Relaxed surfaces of Sc2S (P63/mmc)

Miller indices refer to the conventional cell with roughly a = 3.4 Å, c = 11.9 Å. A slab's termination, or an adsorbate's site, needn't be the most stable one. Unless it was free, the lattice is the bulk crystal's, which may come from another functional.

A (10-13) slab (10 S and 20 Sc atoms, net moment 11.7 μB), relaxed in r2SCAN:
30
Lattice="3.4677 0 0 1.7339 14.9615 0 0 0 25.6892" pbc="T T F"
S 3.468 7.151 7.441
Sc 1.734 8.988 7.794
Sc 3.468 4.652 8.124
Sc 3.468 1.349 8.289
Sc 3.468 11.733 8.481
S 1.734 13.743 8.495
S 1.734 5.349 9.88
Sc 3.468 7.31 10.07
Sc 1.734 2.767 10.407
Sc 3.468 14.507 10.38
Sc 1.734 9.979 10.788
S 3.468 11.952 11.04
S 3.468 3.528 12.273
Sc 1.734 5.482 12.491
Sc 3.468 0.952 12.799
Sc 1.734 12.695 12.89
Sc 3.468 8.166 13.198
S 1.734 10.12 13.417
S 1.734 1.695 14.649
Sc 3.468 3.668 14.901
Sc 3.468 10.88 15.282
Sc 3.468 14.102 15.309
Sc 1.734 6.337 15.619
S 3.468 8.298 15.81
Sc 1.734 1.914 17.208
S 1.734 14.866 17.194
Sc 1.734 12.298 17.4
Sc 1.734 8.995 17.565
Sc 3.468 4.66 17.896
S 1.734 6.497 18.248

A (10-10) slab (8 S and 16 Sc atoms, net moment 8.9 μB), relaxed in r2SCAN:
24
Lattice="3.4677 0 0 0 11.9448 0 0 0 26.9125" pbc="T T F"
S 0 2.986 7.445
Sc 1.734 1.394 8.499
Sc 1.734 4.578 8.499
Sc 0 7.107 9.58
Sc 0 10.81 9.58
S 1.734 8.959 10.228
S 1.734 2.986 10.527
Sc 0 1.279 11.484
Sc 0 4.693 11.484
Sc 1.734 7.246 12.416
Sc 1.734 10.671 12.416
S 0 8.959 13.389
S 0 2.986 13.523
Sc 1.734 1.274 14.496
Sc 1.734 4.698 14.496
Sc 0 7.252 15.429
Sc 0 10.665 15.429
S 1.734 8.959 16.385
S 1.734 2.986 16.685
Sc 0 1.135 17.332
Sc 0 4.838 17.332
Sc 1.734 7.367 18.414
Sc 1.734 10.55 18.414
S 0 8.959 19.467

A (10-14) slab (10 S and 20 Sc atoms, net moment 11.7 μB), relaxed in r2SCAN:
30
Lattice="3.4677 0 0 0 16.9404 0 0 0 25.4876" pbc="T T F"
Sc 0 8.973 7.631
Sc 1.734 12.208 8.23
S 0 4.156 8.9
Sc 0 14.822 9.246
Sc 1.734 2.446 9.459
S 1.734 8.557 9.482
S 1.734 16.821 9.482
Sc 1.734 5.89 9.598
Sc 0 10.424 10.283
Sc 1.734 12.895 11.334
Sc 0 0.434 11.444
S 0 6.323 11.504
Sc 0 3.696 11.717
S 0 14.793 11.822
Sc 1.734 8.224 12.085
Sc 0 10.75 13.402
S 1.734 4.181 13.665
Sc 1.734 15.278 13.771
Sc 1.734 1.6 14.043
S 1.734 12.651 13.984
Sc 0 6.079 14.154
Sc 1.734 8.551 15.205
Sc 0 13.084 15.889
S 0 2.153 16.005
S 0 10.417 16.005
Sc 0 16.528 16.029
Sc 1.734 4.152 16.241
S 1.734 14.819 16.587
Sc 0 6.766 17.258
Sc 1.734 10.002 17.856

A (10-12) slab (8 S and 16 Sc atoms, net moment 6.5 μB), relaxed in r2SCAN with the first 10 atoms held:
24
Lattice="3.4677 0 0 0 13.3698 0 0 0 24.7378" pbc="T T F"
Sc 1.734 1.044 10.771
Sc 1.734 7.279 11.666
S 0 5.305 11.794
S 1.734 11.99 11.794
Sc 0 10.016 11.922
Sc 0 2.882 12.816
Sc 0 13.065 13.455
Sc 0 5.93 14.349
S 1.734 3.956 14.477
S 0 10.641 14.477
Sc 0 5.33 7.636
Sc 0 2.383 8.371
S 1.734 6.751 8.862
S 0 13.311 9.019
Sc 0 8.657 9.204
Sc 1.734 11.377 9.324
Sc 1.734 4.196 10.13
Sc 1.734 8.658 14.62
Sc 1.734 1.615 15.662
Sc 1.734 11.59 16.081
Sc 1.734 4.599 16.963
S 0 2.693 17.22
Sc 0 7.419 17.156
S 1.734 9.289 17.188

A (20-21) slab (14 S and 28 Sc atoms, net moment 16.5 μB), relaxed in r2SCAN:
42
Lattice="3.4677 0 0 1.7339 24.0775 0 0 0 26.0738" pbc="T T F"
S 3.468 2.959 7.446
Sc 1.734 1.257 8.299
Sc 1.734 19.097 8.591
Sc 1.734 4.408 8.691
S 3.468 14.751 8.973
Sc 1.734 22.705 9.061
S 3.468 20.783 9.459
Sc 1.734 13.062 9.84
Sc 3.468 6.773 10.08
Sc 1.734 16.255 10.117
S 1.734 2.579 10.508
Sc 3.468 10.437 10.53
S 1.734 8.532 10.937
Sc 3.468 0.779 11.258
Sc 3.468 18.762 11.371
Sc 3.468 4.155 11.673
Sc 3.468 22.186 11.853
S 1.734 14.444 12.023
S 1.734 20.351 12.574
Sc 3.468 12.615 12.742
Sc 1.734 6.559 12.893
Sc 3.468 16.021 13.181
Sc 1.734 9.964 13.332
S 3.468 2.229 13.5
S 3.468 8.135 14.05
Sc 1.734 0.393 14.221
Sc 1.734 18.425 14.4
Sc 1.734 3.817 14.703
Sc 1.734 21.8 14.816
S 3.468 14.047 15.137
Sc 1.734 12.142 15.544
S 3.468 20 15.566
Sc 3.468 6.324 15.957
Sc 1.734 15.807 15.994
Sc 3.468 9.517 16.233
S 1.734 1.796 16.615
Sc 1.734 23.952 17.012
S 1.734 7.828 17.101
Sc 3.468 18.171 17.383
Sc 3.468 3.482 17.483
Sc 3.468 21.322 17.775
S 1.734 19.621 18.628

A (10-14) slab (10 S and 20 Sc atoms, net moment 10.9 μB), relaxed in r2SCAN:
30
Lattice="3.4677 0 0 0 16.9404 0 0 0 24.3779" pbc="T T F"
Sc 1.734 0.064 7.648
S 0 2.041 7.816
Sc 0 4.657 7.946
S 0 10.626 7.917
Sc 0 8.026 8.232
Sc 1.734 12.411 8.49
Sc 0 14.977 9.635
Sc 1.734 2.599 9.771
S 1.734 8.474 10.065
S 1.734 16.926 10.134
Sc 1.734 5.825 10.207
Sc 0 10.394 10.535
Sc 1.734 12.895 11.692
Sc 0 0.471 12.049
S 0 6.323 12.148
S 0 14.78 12.23
Sc 0 3.692 12.329
Sc 1.734 8.209 12.686
Sc 0 10.71 13.843
S 1.734 4.178 14.244
Sc 1.734 15.279 14.171
S 1.734 12.63 14.313
Sc 1.734 1.564 14.607
Sc 0 6.126 14.743
Sc 1.734 8.693 15.888
Sc 0 13.078 16.146
Sc 0 16.446 16.432
S 0 10.478 16.461
S 0 2.123 16.562
Sc 1.734 4.099 16.729

A (30-32) slab (22 S and 44 Sc atoms, net moment 26.7 μB), relaxed in r2SCAN:
66
Lattice="3.4677 0 0 0 36.3342 0 0 0 26.7472" pbc="T T F"
S 0 2.937 7.436
Sc 1.734 1.202 8.218
Sc 0 31.292 8.27
S 1.734 26.952 8.45
Sc 1.734 4.333 8.74
Sc 0 34.876 8.876
S 1.734 32.939 9.202
Sc 1.734 19.01 9.264
Sc 0 25.229 9.252
S 0 14.664 9.465
Sc 0 28.398 9.678
Sc 1.734 22.596 9.896
Sc 0 6.642 10.222
S 0 20.661 10.192
Sc 1.734 12.94 10.261
S 1.734 2.431 10.48
Sc 1.734 16.118 10.675
Sc 0 10.289 10.833
Sc 1.734 30.835 11.039
S 1.734 8.366 11.15
Sc 0 0.6 11.156
S 0 26.509 11.483
Sc 1.734 34.242 11.639
Sc 0 3.958 11.707
Sc 0 18.572 12.03
Sc 1.734 24.657 12.165
S 0 32.374 12.293
S 1.734 14.23 12.502
Sc 0 21.978 12.643
Sc 1.734 28.017 12.719
Sc 1.734 6.312 13.024
Sc 0 12.372 13.137
S 1.734 20.112 13.292
S 0 1.96 13.455
Sc 1.734 9.699 13.61
Sc 0 15.759 13.723
Sc 0 30.389 14.029
Sc 1.734 0.093 14.104
S 0 7.842 14.246
S 1.734 26.032 14.454
Sc 0 33.749 14.582
Sc 1.734 3.5 14.718
Sc 1.734 18.114 15.04
Sc 0 24.164 15.108
S 1.734 31.896 15.264
S 0 13.706 15.598
Sc 1.734 21.472 15.591
Sc 0 27.57 15.708
Sc 1.734 11.782 15.914
Sc 0 5.954 16.073
S 0 19.641 16.267
Sc 0 9.131 16.487
Sc 1.734 15.43 16.525
S 1.734 1.411 16.555
Sc 0 35.81 16.851
Sc 1.734 30.007 17.069
S 1.734 7.407 17.282
Sc 0 3.062 17.483
S 0 25.467 17.546
Sc 1.734 33.176 17.495
Sc 1.734 23.529 17.871
Sc 0 17.738 18.007
S 0 31.453 18.298
Sc 0 20.87 18.529
Sc 1.734 27.114 18.478
S 1.734 19.134 19.311

A (20-23) slab (16 S and 32 Sc atoms, net moment 17.2 μB), relaxed in r2SCAN with the first 18 atoms held:
48
Lattice="3.4677 0 0 1.7339 25.5319 0 0 0 26.2735" pbc="T T F"
S 1.734 12.911 11.096
Sc 1.734 1.918 11.23
Sc 3.468 10.961 11.431
Sc 1.734 8.212 11.464
Sc 3.468 17.256 11.665
S 3.468 6.263 11.799
S 3.468 25.147 12.501
Sc 3.468 14.154 12.635
Sc 1.734 23.197 12.836
Sc 3.468 20.448 12.869
Sc 3.468 3.96 13.07
S 1.734 18.499 13.204
S 3.468 11.851 13.906
Sc 3.468 0.858 14.04
Sc 1.734 9.902 14.241
Sc 3.468 7.153 14.274
Sc 1.734 16.196 14.475
S 1.734 5.203 14.609
Sc 3.468 5.855 7.662
S 3.468 13.944 8.242
Sc 3.468 3 8.698
S 1.734 7.4 8.725
Sc 1.734 12.082 8.675
Sc 3.468 9.33 8.856
Sc 1.734 18.225 8.991
S 3.468 0.642 9.6
Sc 1.734 15.119 9.746
Sc 3.468 24.29 10.106
S 3.468 19.633 10.249
Sc 1.734 4.985 10.259
Sc 1.734 21.592 10.283
S 1.734 24.084 15.297
Sc 1.734 13.118 15.496
Sc 1.734 19.409 15.69
Sc 3.468 22.136 15.661
Sc 1.734 2.968 16.001
S 3.468 17.463 15.981
Sc 3.468 25.204 16.79
Sc 3.468 8.765 16.871
S 1.734 10.728 16.87
Sc 1.734 6.024 17.029
Sc 3.468 15.287 17.403
S 3.468 4.168 17.471
Sc 3.468 12.147 18.13
S 3.468 23.046 18.15
Sc 1.734 21.185 18.315
Sc 3.468 18.369 18.404
S 1.734 16.509 18.858

A (11-26) slab (16 S and 32 Sc atoms, net moment 11.5 μB), relaxed in r2SCAN:
48
Lattice="6.0063 0 0 0 15.8399 0 0 0 24.4265" pbc="T T F"
S 0.095 4.594 7.496
S 2.909 12.514 7.496
Sc 1.075 6.922 7.649
Sc 1.928 14.842 7.649
Sc 1.054 2.16 7.924
Sc 1.95 10.08 7.924
Sc 4.096 5.711 8.801
Sc 4.913 13.631 8.801
S 3.053 3.329 8.902
S 5.956 11.249 8.902
Sc 3.912 0.88 9.21
Sc 5.098 8.8 9.21
Sc 1.055 4.67 9.984
Sc 1.948 12.59 9.984
S 5.985 2.235 10.221
S 3.024 10.155 10.221
Sc 2.04 7.702 10.393
Sc 0.963 15.622 10.393
Sc 4.003 3.49 11.372
Sc 5.006 11.41 11.372
S 2.969 1.063 11.586
S 0.034 8.983 11.586
Sc 5.045 6.549 11.768
Sc 3.964 14.469 11.768
Sc 0.961 2.356 12.658
Sc 2.042 10.276 12.658
S 3.037 7.842 12.841
S 5.972 15.762 12.841
Sc 2.003 5.415 13.055
Sc 1 13.335 13.055
Sc 3.967 1.203 14.033
Sc 5.043 9.123 14.033
S 0.021 6.67 14.206
S 2.982 14.59 14.206
Sc 4.951 4.235 14.442
Sc 4.059 12.155 14.442
Sc 0.909 0.105 15.216
Sc 2.095 8.025 15.216
S 2.953 5.576 15.524
S 0.05 13.496 15.524
Sc 1.91 3.194 15.625
Sc 1.093 11.114 15.625
Sc 4.953 6.745 16.503
Sc 4.057 14.665 16.503
Sc 4.932 1.983 16.778
Sc 4.078 9.903 16.778
S 5.912 4.311 16.93
S 3.098 12.231 16.93
